Relaxed structures from a DFT study of gaseous InMeI; name: iodo(methyl)indium

They can include metastable forms and fragments. An ion may have rearranged or come apart. Learned potentials proposed many of the starting structures.

The neutral form of InMeI (1 C, 3 H, 1 I and 1 In atoms, doublet), relaxed in ωB97X-D3(BJ):
6
pbc="F F F"
In 0.757 0.116 1.296
C -0.15 0.521 -0.654
H -1.216 0.308 -0.562
H 0.303 -0.168 -1.369
H 0.011 1.553 -0.961
I 0.295 -2.33 2.251

The cation of InMeI (1 C, 3 H, 1 I and 1 In atoms, charge +1, singlet), relaxed in ωB97X-D3(BJ):
6
pbc="F F F"
In 0.37 -0.644 0.873
C -0.3 0.53 -0.721
H -1.255 0.972 -0.438
H -0.416 -0.112 -1.594
H 0.442 1.306 -0.911
I 1.159 -2.053 2.79

The anion of InMeI (1 C, 3 H, 1 I and 1 In atoms, charge -1, singlet), relaxed in ωB97X-D3(BJ):
6
pbc="F F F"
In 0.96 0.53 1.377
C -0.149 0.443 -0.593
H -1.207 0.217 -0.414
H 0.256 -0.367 -1.212
H -0.079 1.384 -1.154
I 0.218 -2.207 1.997
